Relaxed structures from a DFT study of CF4 adsorbed on bare Ru(0001)

They can include metastable forms and reference structures, such as a clean host or a free molecule. Learned potentials proposed many of the starting structures, and made any amorphous part.

A slab (CF4Ru64), relaxed in r2SCAN+rVV10 with the first 32 atoms held:
69
Lattice="10.788 0 0 -5.394 9.3427 0 0 0 23" pbc="T T F"
Ru 0 1.557 5
Ru 2.697 1.557 5
Ru 5.394 1.557 5
Ru 8.091 1.557 5
Ru -1.349 3.893 5
Ru 1.349 3.893 5
Ru 4.045 3.893 5
Ru 6.743 3.893 5
Ru -2.697 6.229 5
Ru 0 6.229 5
Ru 2.697 6.229 5
Ru 5.394 6.229 5
Ru -4.045 8.564 5
Ru -1.349 8.564 5
Ru 1.349 8.564 5
Ru 4.045 8.564 5
Ru 1.349 0.779 7.126
Ru 4.045 0.779 7.126
Ru 6.743 0.779 7.126
Ru 9.44 0.779 7.126
Ru 0 3.114 7.126
Ru 2.697 3.114 7.126
Ru 5.394 3.114 7.126
Ru 8.091 3.114 7.126
Ru -1.349 5.45 7.126
Ru 1.349 5.45 7.126
Ru 4.045 5.45 7.126
Ru 6.743 5.45 7.126
Ru -2.697 7.786 7.126
Ru 0 7.786 7.126
Ru 2.697 7.786 7.126
Ru 5.394 7.786 7.126
Ru 0.01 1.552 9.248
Ru 2.706 1.552 9.248
Ru 5.403 1.552 9.247
Ru 8.101 1.552 9.248
Ru -1.339 3.887 9.247
Ru 1.358 3.887 9.247
Ru 4.054 3.887 9.247
Ru 6.753 3.887 9.247
Ru -2.687 6.223 9.247
Ru 0.01 6.223 9.246
Ru 2.706 6.223 9.247
Ru 5.404 6.224 9.247
Ru -4.036 8.559 9.247
Ru -1.339 8.559 9.247
Ru 1.358 8.559 9.247
Ru 4.055 8.559 9.247
Ru 1.357 0.774 11.298
Ru 4.051 0.776 11.297
Ru 6.747 0.776 11.297
Ru 9.44 0.773 11.298
Ru 0.005 3.117 11.298
Ru 2.704 3.113 11.296
Ru 5.399 3.111 11.297
Ru 8.094 3.113 11.296
Ru -1.344 5.448 11.297
Ru 1.353 5.448 11.297
Ru 4.05 5.448 11.297
Ru 6.748 5.448 11.297
Ru -2.692 7.782 11.297
Ru 0.005 7.783 11.297
Ru 2.702 7.783 11.297
Ru 5.399 7.78 11.296
F 1.097 0.913 14.539
F 9.719 0.915 14.554
F 0.016 2.789 14.56
C 0.018 1.536 14.993
F 0.027 1.526 16.314

A slab (CF4Ru64), relaxed in r2SCAN+rVV10 with the first 32 atoms held:
69
Lattice="10.788 0 0 -5.394 9.3427 0 0 0 23" pbc="T T F"
Ru 0 1.557 5
Ru 2.697 1.557 5
Ru 5.394 1.557 5
Ru 8.091 1.557 5
Ru -1.349 3.893 5
Ru 1.349 3.893 5
Ru 4.045 3.893 5
Ru 6.743 3.893 5
Ru -2.697 6.229 5
Ru 0 6.229 5
Ru 2.697 6.229 5
Ru 5.394 6.229 5
Ru -4.045 8.564 5
Ru -1.349 8.564 5
Ru 1.349 8.564 5
Ru 4.045 8.564 5
Ru 1.349 0.779 7.126
Ru 4.045 0.779 7.126
Ru 6.743 0.779 7.126
Ru 9.44 0.779 7.126
Ru 0 3.114 7.126
Ru 2.697 3.114 7.126
Ru 5.394 3.114 7.126
Ru 8.091 3.114 7.126
Ru -1.349 5.45 7.126
Ru 1.349 5.45 7.126
Ru 4.045 5.45 7.126
Ru 6.743 5.45 7.126
Ru -2.697 7.786 7.126
Ru 0 7.786 7.126
Ru 2.697 7.786 7.126
Ru 5.394 7.786 7.126
Ru 0.01 1.552 9.248
Ru 2.707 1.552 9.248
Ru 5.403 1.552 9.247
Ru 8.101 1.551 9.247
Ru -1.339 3.888 9.247
Ru 1.358 3.888 9.247
Ru 4.055 3.888 9.247
Ru 6.752 3.888 9.247
Ru -2.688 6.224 9.247
Ru 0.01 6.223 9.247
Ru 2.706 6.223 9.247
Ru 5.404 6.223 9.247
Ru -4.036 8.559 9.248
Ru -1.339 8.559 9.247
Ru 1.358 8.559 9.247
Ru 4.055 8.559 9.247
Ru 1.353 0.781 11.298
Ru 4.053 0.777 11.296
Ru 6.747 0.775 11.297
Ru 9.442 0.777 11.296
Ru 0.005 3.112 11.297
Ru 2.702 3.112 11.297
Ru 5.398 3.112 11.297
Ru 8.096 3.112 11.297
Ru -1.343 5.447 11.297
Ru 1.353 5.447 11.297
Ru 4.05 5.447 11.297
Ru 6.747 5.445 11.296
Ru -2.688 7.78 11.298
Ru 0.005 7.783 11.297
Ru 2.701 7.783 11.297
Ru 5.395 7.78 11.298
F 1.353 0.47 14.547
F -2.96 7.936 14.553
F 5.662 7.938 14.552
C -4.042 8.563 14.993
F -4.043 8.567 16.314

A slab (CF4Ru64), relaxed in r2SCAN+rVV10 with the first 32 atoms held:
69
Lattice="10.788 0 0 -5.394 9.3427 0 0 0 23" pbc="T T F"
Ru 0 1.557 5
Ru 2.697 1.557 5
Ru 5.394 1.557 5
Ru 8.091 1.557 5
Ru -1.349 3.893 5
Ru 1.349 3.893 5
Ru 4.045 3.893 5
Ru 6.743 3.893 5
Ru -2.697 6.229 5
Ru 0 6.229 5
Ru 2.697 6.229 5
Ru 5.394 6.229 5
Ru -4.045 8.564 5
Ru -1.349 8.564 5
Ru 1.349 8.564 5
Ru 4.045 8.564 5
Ru 1.349 0.779 7.126
Ru 4.045 0.779 7.126
Ru 6.743 0.779 7.126
Ru 9.44 0.779 7.126
Ru 0 3.114 7.126
Ru 2.697 3.114 7.126
Ru 5.394 3.114 7.126
Ru 8.091 3.114 7.126
Ru -1.349 5.45 7.126
Ru 1.349 5.45 7.126
Ru 4.045 5.45 7.126
Ru 6.743 5.45 7.126
Ru -2.697 7.786 7.126
Ru 0 7.786 7.126
Ru 2.697 7.786 7.126
Ru 5.394 7.786 7.126
Ru 0.01 1.552 9.248
Ru 2.706 1.552 9.248
Ru 5.404 1.552 9.247
Ru 8.101 1.552 9.248
Ru -1.339 3.887 9.247
Ru 1.358 3.887 9.247
Ru 4.055 3.888 9.247
Ru 6.752 3.888 9.247
Ru -2.688 6.224 9.247
Ru 0.01 6.223 9.247
Ru 2.707 6.224 9.247
Ru 5.404 6.224 9.248
Ru -4.036 8.559 9.248
Ru -1.339 8.559 9.247
Ru 1.359 8.559 9.247
Ru 4.055 8.559 9.248
Ru 1.357 0.778 11.298
Ru 4.051 0.775 11.297
Ru 6.746 0.775 11.297
Ru 9.441 0.778 11.298
Ru 0.005 3.114 11.296
Ru 2.702 3.113 11.297
Ru 5.399 3.112 11.297
Ru 8.096 3.113 11.297
Ru -1.344 5.447 11.297
Ru 1.354 5.447 11.297
Ru 4.05 5.447 11.297
Ru 6.748 5.447 11.297
Ru -2.69 7.782 11.296
Ru 0.005 7.784 11.297
Ru 2.7 7.782 11.296
Ru 5.399 7.779 11.298
F 1.096 0.639 14.553
F 9.718 0.627 14.553
F 5.418 8.1 14.554
C 0.017 0.008 14.995
F 0.017 0.009 16.316

A slab (CF4Ru64), relaxed in rev-vdW-DF2 with the first 32 atoms held:
69
Lattice="10.8452 0 0 -5.4226 9.3922 0 0 0 23.1219" pbc="T T F"
Ru 0 1.565 5.027
Ru 2.711 1.565 5.027
Ru 5.423 1.565 5.027
Ru 8.134 1.565 5.027
Ru -1.356 3.914 5.027
Ru 1.356 3.914 5.027
Ru 4.066 3.914 5.027
Ru 6.779 3.914 5.027
Ru -2.711 6.262 5.027
Ru 0 6.262 5.027
Ru 2.711 6.262 5.027
Ru 5.423 6.262 5.027
Ru -4.066 8.609 5.027
Ru -1.356 8.609 5.027
Ru 1.356 8.609 5.027
Ru 4.066 8.609 5.027
Ru 1.356 0.783 7.164
Ru 4.066 0.783 7.164
Ru 6.779 0.783 7.164
Ru 9.49 0.783 7.164
Ru 0 3.131 7.164
Ru 2.711 3.131 7.164
Ru 5.423 3.131 7.164
Ru 8.134 3.131 7.164
Ru -1.356 5.479 7.164
Ru 1.356 5.479 7.164
Ru 4.066 5.479 7.164
Ru 6.779 5.479 7.164
Ru -2.711 7.827 7.164
Ru 0 7.827 7.164
Ru 2.711 7.827 7.164
Ru 5.423 7.827 7.164
Ru 0.007 1.561 9.295
Ru 2.719 1.561 9.295
Ru 5.43 1.561 9.295
Ru 8.141 1.561 9.295
Ru -1.349 3.909 9.295
Ru 1.363 3.909 9.295
Ru 4.074 3.909 9.295
Ru 6.786 3.909 9.295
Ru -2.704 6.258 9.295
Ru 0.007 6.258 9.294
Ru 2.718 6.258 9.295
Ru 5.43 6.258 9.295
Ru -4.06 8.606 9.295
Ru -1.348 8.606 9.295
Ru 1.363 8.606 9.295
Ru 4.074 8.606 9.295
Ru 1.36 0.78 11.358
Ru 4.07 0.781 11.358
Ru 6.781 0.781 11.358
Ru 9.491 0.78 11.358
Ru 0.003 3.131 11.358
Ru 2.715 3.13 11.358
Ru 5.426 3.129 11.358
Ru 8.136 3.129 11.358
Ru -1.353 5.477 11.358
Ru 1.359 5.477 11.358
Ru 4.07 5.477 11.358
Ru 6.781 5.477 11.358
Ru -2.708 7.825 11.358
Ru 0.003 7.825 11.358
Ru 2.714 7.825 11.358
Ru 5.426 7.824 11.358
F 1.126 0.902 14.915
F 9.788 0.899 14.916
F 0.032 2.791 14.916
C 0.034 1.531 15.361
F 0.035 1.53 16.695

A slab (CF4Ru64), relaxed in vdW-DF2 with the first 32 atoms held:
69
Lattice="11.1785 0 0 -5.5893 9.6809 0 0 0 23.8326" pbc="T T F"
Ru 0 1.613 5.181
Ru 2.795 1.613 5.181
Ru 5.589 1.613 5.181
Ru 8.384 1.613 5.181
Ru -1.398 4.034 5.181
Ru 1.398 4.034 5.181
Ru 4.191 4.034 5.181
Ru 6.987 4.034 5.181
Ru -2.795 6.455 5.181
Ru 0 6.455 5.181
Ru 2.795 6.455 5.181
Ru 5.589 6.455 5.181
Ru -4.191 8.874 5.181
Ru -1.398 8.874 5.181
Ru 1.398 8.874 5.181
Ru 4.191 8.874 5.181
Ru 1.398 0.807 7.384
Ru 4.191 0.807 7.384
Ru 6.987 0.807 7.384
Ru 9.782 0.807 7.384
Ru 0 3.227 7.384
Ru 2.795 3.227 7.384
Ru 5.589 3.227 7.384
Ru 8.384 3.227 7.384
Ru -1.398 5.647 7.384
Ru 1.398 5.647 7.384
Ru 4.191 5.647 7.384
Ru 6.987 5.647 7.384
Ru -2.795 8.068 7.384
Ru 0 8.068 7.384
Ru 2.795 8.068 7.384
Ru 5.589 8.068 7.384
Ru 0.006 1.61 9.581
Ru 2.801 1.61 9.581
Ru 5.596 1.61 9.58
Ru 8.39 1.61 9.58
Ru -1.391 4.03 9.58
Ru 1.404 4.03 9.58
Ru 4.198 4.03 9.58
Ru 6.993 4.03 9.58
Ru -2.788 6.451 9.58
Ru 0.006 6.451 9.58
Ru 2.801 6.451 9.58
Ru 5.596 6.451 9.58
Ru -4.186 8.871 9.58
Ru -1.391 8.871 9.58
Ru 1.404 8.871 9.58
Ru 4.198 8.871 9.58
Ru 1.402 0.804 11.705
Ru 4.194 0.806 11.705
Ru 6.989 0.806 11.705
Ru 9.781 0.804 11.705
Ru 0.002 3.229 11.704
Ru 2.798 3.226 11.705
Ru 5.592 3.225 11.705
Ru 8.386 3.226 11.705
Ru -1.395 5.646 11.705
Ru 1.4 5.646 11.705
Ru 4.194 5.646 11.705
Ru 6.989 5.646 11.705
Ru -2.792 8.066 11.705
Ru 0.003 8.066 11.705
Ru 2.797 8.066 11.705
Ru 5.592 8.065 11.705
F 1.136 1.004 15.279
F 10.107 1.002 15.293
F 0.03 2.914 15.277
C 0.034 1.642 15.734
F 0.043 1.649 17.083
